Relaxed structures from a DFT study of Si(CH3)3(N(C(CH3)(NCH3))(CH3)) adsorbed on Ru(0001)

They can include metastable forms and reference structures, such as a clean host or a free molecule. Learned potentials proposed many of the starting structures, and made any amorphous part.

A slab (C7H18N2Ru100Si), relaxed in rev-vdW-DF2 with the first 50 atoms held:
128
Lattice="13.5531 0 0 -6.7765 11.7373 0 0 0 25" pbc="T T F"
Ru 0 1.565 6
Ru 2.711 1.565 6
Ru 5.421 1.565 6
Ru 8.132 1.565 6
Ru 10.842 1.565 6
Ru -1.355 3.912 6
Ru 1.355 3.912 6
Ru 4.066 3.912 6
Ru 6.777 3.912 6
Ru 9.487 3.912 6
Ru -2.711 6.26 6
Ru 0 6.26 6
Ru 2.711 6.26 6
Ru 5.421 6.26 6
Ru 8.132 6.26 6
Ru -4.066 8.607 6
Ru -1.355 8.607 6
Ru 1.355 8.607 6
Ru 4.066 8.607 6
Ru 6.776 8.607 6
Ru -5.421 10.955 6
Ru -2.711 10.955 6
Ru 0 10.955 6
Ru 2.711 10.955 6
Ru 5.421 10.955 6
Ru 1.355 0.782 8.138
Ru 4.066 0.782 8.138
Ru 6.777 0.782 8.138
Ru 9.487 0.782 8.138
Ru 12.198 0.782 8.138
Ru 0 3.13 8.138
Ru 2.711 3.13 8.138
Ru 5.421 3.13 8.138
Ru 8.132 3.13 8.138
Ru 10.843 3.13 8.138
Ru -1.355 5.477 8.138
Ru 1.355 5.477 8.138
Ru 4.066 5.477 8.138
Ru 6.777 5.477 8.138
Ru 9.487 5.477 8.138
Ru -2.711 7.825 8.138
Ru 0 7.825 8.138
Ru 2.711 7.825 8.138
Ru 5.421 7.825 8.138
Ru 8.132 7.825 8.138
Ru -4.066 10.172 8.138
Ru -1.355 10.172 8.138
Ru 1.355 10.172 8.138
Ru 4.066 10.172 8.138
Ru 6.777 10.172 8.138
Ru 2.711 6.261 10.248
Ru 4.084 8.613 10.246
Ru -0.002 1.563 10.275
Ru 2.713 1.557 10.277
Ru 5.419 1.568 10.278
Ru 8.13 1.568 10.273
Ru 10.839 1.567 10.276
Ru -1.361 3.91 10.275
Ru 1.347 3.897 10.261
Ru 4.07 3.927 10.288
Ru 6.774 3.914 10.275
Ru 9.483 3.912 10.273
Ru -2.715 6.259 10.287
Ru -0.015 6.263 10.285
Ru 5.416 6.254 10.279
Ru 8.128 6.257 10.281
Ru -4.063 8.605 10.281
Ru -1.352 8.602 10.292
Ru 1.347 8.609 10.262
Ru 6.786 8.608 10.279
Ru -5.423 10.953 10.272
Ru -2.709 10.95 10.277
Ru -0.009 10.961 10.275
Ru 2.711 10.959 10.275
Ru 5.421 10.957 10.274
Ru 1.352 0.778 12.341
Ru 4.073 0.774 12.344
Ru 6.767 0.8 12.341
Ru 9.488 0.79 12.34
Ru 12.197 0.78 12.341
Ru -0.004 3.097 12.328
Ru 2.712 3.073 12.325
Ru 5.425 3.126 12.346
Ru 8.129 3.131 12.347
Ru 10.832 3.117 12.336
Ru 1.374 5.444 12.327
Ru 6.759 5.474 12.346
Ru 9.464 5.474 12.342
Ru -2.723 7.829 12.348
Ru 5.452 7.837 12.333
Ru 8.133 7.818 12.345
Ru 2.714 7.853 12.319
Ru -4.066 10.168 12.339
Ru -1.373 10.187 12.337
Ru 1.358 10.209 12.331
Ru 4.082 10.18 12.327
Ru 6.769 10.168 12.341
Ru -1.38 5.458 12.357
Ru 3.99 5.509 12.427
Ru 0.043 7.814 12.426
N 2.479 5.808 14.059
C 2.363 7.234 14.33
H 1.697 9.71 14.4
H -1.629 5.284 14.527
N 0.918 7.721 14.6
H 2.728 3.851 14.804
H -0.038 4.515 14.895
H -0.022 9.607 14.947
H -2.139 8.315 14.961
C 0.967 9.145 15.036
H 4.344 7.274 15.146
C 2.67 4.881 15.191
C -0.803 5.201 15.28
H 3.501 8.809 15.349
C 3.364 7.721 15.374
H 3.609 5.096 15.725
Si -0.23 6.906 15.791
H 1.835 4.927 15.908
C -1.759 7.981 15.943
H -1.292 4.718 16.145
H 1.336 9.264 16.071
H -2.555 7.378 16.409
H 3.079 7.429 16.401
H -1.601 8.872 16.568
C 0.558 6.834 17.504
H 1.427 6.169 17.584
H 0.859 7.831 17.859
H -0.208 6.461 18.203

A slab (C7H18N2Ru100Si), relaxed in rev-vdW-DF2 with the first 50 atoms held:
128
Lattice="13.5531 0 0 -6.7765 11.7373 0 0 0 25" pbc="T T F"
Ru 0 1.565 6
Ru 2.711 1.565 6
Ru 5.421 1.565 6
Ru 8.132 1.565 6
Ru 10.842 1.565 6
Ru -1.355 3.912 6
Ru 1.355 3.912 6
Ru 4.066 3.912 6
Ru 6.777 3.912 6
Ru 9.487 3.912 6
Ru -2.711 6.26 6
Ru 0 6.26 6
Ru 2.711 6.26 6
Ru 5.421 6.26 6
Ru 8.132 6.26 6
Ru -4.066 8.607 6
Ru -1.355 8.607 6
Ru 1.355 8.607 6
Ru 4.066 8.607 6
Ru 6.776 8.607 6
Ru -5.421 10.955 6
Ru -2.711 10.955 6
Ru 0 10.955 6
Ru 2.711 10.955 6
Ru 5.421 10.955 6
Ru 1.355 0.782 8.138
Ru 4.066 0.782 8.138
Ru 6.777 0.782 8.138
Ru 9.487 0.782 8.138
Ru 12.198 0.782 8.138
Ru 0 3.13 8.138
Ru 2.711 3.13 8.138
Ru 5.421 3.13 8.138
Ru 8.132 3.13 8.138
Ru 10.843 3.13 8.138
Ru -1.355 5.477 8.138
Ru 1.355 5.477 8.138
Ru 4.066 5.477 8.138
Ru 6.777 5.477 8.138
Ru 9.487 5.477 8.138
Ru -2.711 7.825 8.138
Ru 0 7.825 8.138
Ru 2.711 7.825 8.138
Ru 5.421 7.825 8.138
Ru 8.132 7.825 8.138
Ru -4.066 10.172 8.138
Ru -1.355 10.172 8.138
Ru 1.355 10.172 8.138
Ru 4.066 10.172 8.138
Ru 6.777 10.172 8.138
Ru -0.003 1.563 10.273
Ru 2.712 1.564 10.273
Ru 5.421 1.567 10.275
Ru 8.127 1.568 10.271
Ru 10.842 1.567 10.27
Ru -1.354 3.916 10.27
Ru 1.357 3.902 10.275
Ru 4.067 3.913 10.276
Ru 6.777 3.916 10.272
Ru 9.486 3.916 10.273
Ru -2.714 6.262 10.272
Ru -0.005 6.273 10.275
Ru 2.718 6.259 10.253
Ru 5.412 6.263 10.272
Ru 8.13 6.259 10.273
Ru -4.068 8.606 10.273
Ru -1.361 8.606 10.276
Ru 1.358 8.608 10.282
Ru 4.052 8.595 10.285
Ru 6.774 8.605 10.278
Ru -5.419 10.952 10.273
Ru -2.713 10.957 10.279
Ru 0.001 10.957 10.293
Ru 2.703 10.954 10.27
Ru 5.425 10.956 10.275
Ru 1.356 0.779 12.338
Ru 4.063 0.788 12.338
Ru 6.766 0.817 12.339
Ru 9.49 0.825 12.319
Ru 12.206 0.788 12.331
Ru -0.006 3.124 12.334
Ru 2.72 3.121 12.339
Ru 5.417 3.14 12.342
Ru 8.132 3.137 12.34
Ru 10.851 3.134 12.338
Ru 1.367 5.416 12.309
Ru -1.38 5.467 12.332
Ru 4.091 5.465 12.341
Ru 6.772 5.481 12.342
Ru 9.487 5.478 12.342
Ru -2.719 7.803 12.333
Ru 5.435 7.815 12.344
Ru 8.129 7.825 12.342
Ru -4.075 10.171 12.336
Ru -1.385 10.18 12.343
Ru 4.109 10.178 12.317
Ru 6.781 10.169 12.34
Ru 0.016 7.826 12.386
Ru 1.368 10.219 12.405
Ru 2.672 7.856 12.513
N 1.232 7.601 14.15
C 2.224 8.518 14.524
H -1.833 10.007 14.523
H 3.789 10.589 14.506
H 1.556 5.503 14.602
N 1.75 9.918 14.621
H 9.359 0.129 14.83
H 6.937 0.865 14.942
H -0.052 6.176 15.015
C 1.023 6.404 14.99
H -1.291 8.415 15.142
C 2.849 10.822 15.052
H 3.562 7.039 15.336
C -1.307 9.491 15.359
C 3.263 8.075 15.541
H 4.172 8.682 15.462
Si 0.343 10.242 15.789
C 6.949 0.362 15.927
H 1.386 6.562 16.017
H 3.073 10.726 16.131
H -1.962 9.658 16.234
H 5.981 0.586 16.406
H 7.742 0.825 16.532
H 2.893 8.14 16.579
H 0.765 8.439 17.495
C 0.805 9.538 17.474
H 1.788 9.859 17.847
H 0.052 9.899 18.194

A slab (C7H18N2Ru100Si), relaxed in rev-vdW-DF2 with the first 50 atoms held:
128
Lattice="13.5531 0 0 -6.7765 11.7373 0 0 0 25" pbc="T T F"
Ru 0 1.565 6
Ru 2.711 1.565 6
Ru 5.421 1.565 6
Ru 8.132 1.565 6
Ru 10.842 1.565 6
Ru -1.355 3.912 6
Ru 1.355 3.912 6
Ru 4.066 3.912 6
Ru 6.777 3.912 6
Ru 9.487 3.912 6
Ru -2.711 6.26 6
Ru 0 6.26 6
Ru 2.711 6.26 6
Ru 5.421 6.26 6
Ru 8.132 6.26 6
Ru -4.066 8.607 6
Ru -1.355 8.607 6
Ru 1.355 8.607 6
Ru 4.066 8.607 6
Ru 6.776 8.607 6
Ru -5.421 10.955 6
Ru -2.711 10.955 6
Ru 0 10.955 6
Ru 2.711 10.955 6
Ru 5.421 10.955 6
Ru 1.355 0.782 8.138
Ru 4.066 0.782 8.138
Ru 6.777 0.782 8.138
Ru 9.487 0.782 8.138
Ru 12.198 0.782 8.138
Ru 0 3.13 8.138
Ru 2.711 3.13 8.138
Ru 5.421 3.13 8.138
Ru 8.132 3.13 8.138
Ru 10.843 3.13 8.138
Ru -1.355 5.477 8.138
Ru 1.355 5.477 8.138
Ru 4.066 5.477 8.138
Ru 6.777 5.477 8.138
Ru 9.487 5.477 8.138
Ru -2.711 7.825 8.138
Ru 0 7.825 8.138
Ru 2.711 7.825 8.138
Ru 5.421 7.825 8.138
Ru 8.132 7.825 8.138
Ru -4.066 10.172 8.138
Ru -1.355 10.172 8.138
Ru 1.355 10.172 8.138
Ru 4.066 10.172 8.138
Ru 6.777 10.172 8.138
Ru 0.003 1.574 10.272
Ru 2.712 1.564 10.273
Ru 5.42 1.567 10.278
Ru 8.138 1.57 10.29
Ru 10.836 1.564 10.254
Ru -1.369 3.908 10.287
Ru 1.352 3.913 10.275
Ru 4.061 3.912 10.278
Ru 6.77 3.912 10.276
Ru 9.498 3.906 10.278
Ru -2.708 6.259 10.276
Ru -0.003 6.26 10.279
Ru 2.709 6.261 10.27
Ru 5.417 6.264 10.276
Ru 8.129 6.263 10.27
Ru -4.067 8.613 10.27
Ru -1.355 8.614 10.273
Ru 1.354 8.609 10.279
Ru 4.066 8.61 10.275
Ru 6.778 8.609 10.27
Ru 5.421 10.949 10.27
Ru -5.418 10.953 10.267
Ru -2.712 10.956 10.272
Ru -0.002 10.953 10.275
Ru 2.704 10.958 10.275
Ru 12.254 0.748 12.321
Ru 1.367 0.782 12.333
Ru 4.061 0.785 12.338
Ru 6.753 0.769 12.345
Ru 0.021 3.144 12.338
Ru 2.702 3.127 12.344
Ru 5.389 3.133 12.339
Ru -1.342 5.494 12.342
Ru 1.355 5.477 12.339
Ru 4.059 5.481 12.336
Ru 6.735 5.51 12.321
Ru 9.506 5.525 12.318
Ru -2.709 7.833 12.338
Ru -0.003 7.827 12.343
Ru 2.709 7.827 12.339
Ru 5.424 7.837 12.343
Ru 8.132 7.833 12.332
Ru 4.067 10.141 12.331
Ru -4.064 10.174 12.343
Ru -1.361 10.167 12.336
Ru 1.368 10.161 12.333
Ru 6.784 10.165 12.332
Ru 9.493 0.8 12.384
Ru 8.099 3.164 12.393
Ru 10.835 3.12 12.522
N 10.324 1.795 14.131
H 6.686 0.303 14.52
H 12.263 0.856 14.454
C 10.004 3.102 14.521
H 8.954 5.479 14.472
N 8.55 3.369 14.605
H 7.248 5.043 14.792
C 11.266 1.009 14.948
H 5.428 3.305 14.948
C 8.29 4.771 15.021
H 10.836 0.015 15.137
H 1.579 11.727 15.094
C 7.416 0.501 15.34
H -1.61 3.571 15.333
C 10.89 3.801 15.538
H -2.76 4.89 15.453
Si 7.579 2.305 15.777
H 11.495 1.501 15.905
C 5.881 3.072 15.93
H 8.478 4.937 16.098
H 6.971 0.004 16.222
H 5.216 2.341 16.418
H 5.874 3.993 16.531
H 10.653 3.513 16.578
H 9.378 1.786 17.46
C 8.436 2.354 17.454
H 8.637 3.367 17.83
H 7.762 1.867 18.178

A slab (C7H18N2Ru100Si), relaxed in rev-vdW-DF2 with the first 50 atoms held:
128
Lattice="13.5531 0 0 -6.7765 11.7373 0 0 0 25" pbc="T T F"
Ru 0 1.565 6
Ru 2.711 1.565 6
Ru 5.421 1.565 6
Ru 8.132 1.565 6
Ru 10.842 1.565 6
Ru -1.355 3.912 6
Ru 1.355 3.912 6
Ru 4.066 3.912 6
Ru 6.777 3.912 6
Ru 9.487 3.912 6
Ru -2.711 6.26 6
Ru 0 6.26 6
Ru 2.711 6.26 6
Ru 5.421 6.26 6
Ru 8.132 6.26 6
Ru -4.066 8.607 6
Ru -1.355 8.607 6
Ru 1.355 8.607 6
Ru 4.066 8.607 6
Ru 6.776 8.607 6
Ru -5.421 10.955 6
Ru -2.711 10.955 6
Ru 0 10.955 6
Ru 2.711 10.955 6
Ru 5.421 10.955 6
Ru 1.355 0.782 8.138
Ru 4.066 0.782 8.138
Ru 6.777 0.782 8.138
Ru 9.487 0.782 8.138
Ru 12.198 0.782 8.138
Ru 0 3.13 8.138
Ru 2.711 3.13 8.138
Ru 5.421 3.13 8.138
Ru 8.132 3.13 8.138
Ru 10.843 3.13 8.138
Ru -1.355 5.477 8.138
Ru 1.355 5.477 8.138
Ru 4.066 5.477 8.138
Ru 6.777 5.477 8.138
Ru 9.487 5.477 8.138
Ru -2.711 7.825 8.138
Ru 0 7.825 8.138
Ru 2.711 7.825 8.138
Ru 5.421 7.825 8.138
Ru 8.132 7.825 8.138
Ru -4.066 10.172 8.138
Ru -1.355 10.172 8.138
Ru 1.355 10.172 8.138
Ru 4.066 10.172 8.138
Ru 6.777 10.172 8.138
Ru -0.001 1.565 10.275
Ru 2.708 1.566 10.275
Ru 5.42 1.568 10.28
Ru 8.132 1.566 10.279
Ru 10.843 1.566 10.274
Ru -1.357 3.913 10.271
Ru 1.354 3.913 10.27
Ru 4.065 3.909 10.272
Ru 6.772 3.924 10.281
Ru 9.487 3.91 10.269
Ru -2.708 6.262 10.284
Ru -0.002 6.258 10.277
Ru 2.704 6.261 10.279
Ru 5.426 6.262 10.285
Ru 8.118 6.257 10.282
Ru -4.07 8.607 10.277
Ru -1.358 8.609 10.274
Ru 1.354 8.61 10.272
Ru 4.067 8.609 10.273
Ru 6.773 8.604 10.269
Ru -5.421 10.959 10.273
Ru -2.71 10.956 10.273
Ru -0.001 10.953 10.272
Ru 2.708 10.956 10.272
Ru 5.418 10.96 10.271
Ru 1.354 0.783 12.342
Ru 4.067 0.786 12.343
Ru 6.775 0.777 12.341
Ru 9.487 0.784 12.343
Ru 12.196 0.783 12.341
Ru 0 3.133 12.344
Ru 2.701 3.119 12.338
Ru 5.418 3.098 12.336
Ru 8.135 3.083 12.324
Ru 10.854 3.117 12.336
Ru -1.344 5.475 12.341
Ru 1.343 5.475 12.337
Ru 4.049 5.473 12.343
Ru 9.517 5.485 12.34
Ru -2.703 7.84 12.339
Ru -0.001 7.825 12.341
Ru 2.698 7.84 12.334
Ru 5.413 7.861 12.332
Ru 8.138 7.868 12.326
Ru -4.07 10.173 12.344
Ru -1.356 10.173 12.341
Ru 1.357 10.174 12.339
Ru 4.067 10.173 12.34
Ru 6.78 10.177 12.339
Ru 6.773 5.481 12.45
H 3.765 5.837 14.356
H 9.304 5.776 14.383
N 7.148 5.635 14.608
H 8.595 4.121 14.686
C 8.493 5.191 14.931
H 5.06 4.696 14.967
H 2.443 7.949 15.011
H 5.481 9.763 15.053
C 4.452 5.572 15.213
C 6.636 6.574 15.401
N 5.295 6.702 15.584
H 8.451 7.717 15.618
H 3.76 5.322 16.033
H 8.755 5.314 15.996
H 4.175 10.415 16.045
C 2.624 7.863 16.098
C 5.041 9.735 16.064
C 7.54 7.486 16.188
H 2.156 6.931 16.446
H 7.043 8.432 16.423
Si 4.437 8.02 16.518
H 2.09 8.704 16.571
H 5.773 10.148 16.774
H 7.832 7.017 17.142
C 4.703 7.642 18.337
H 4.387 6.617 18.582
H 5.753 7.757 18.642
H 4.101 8.331 18.951
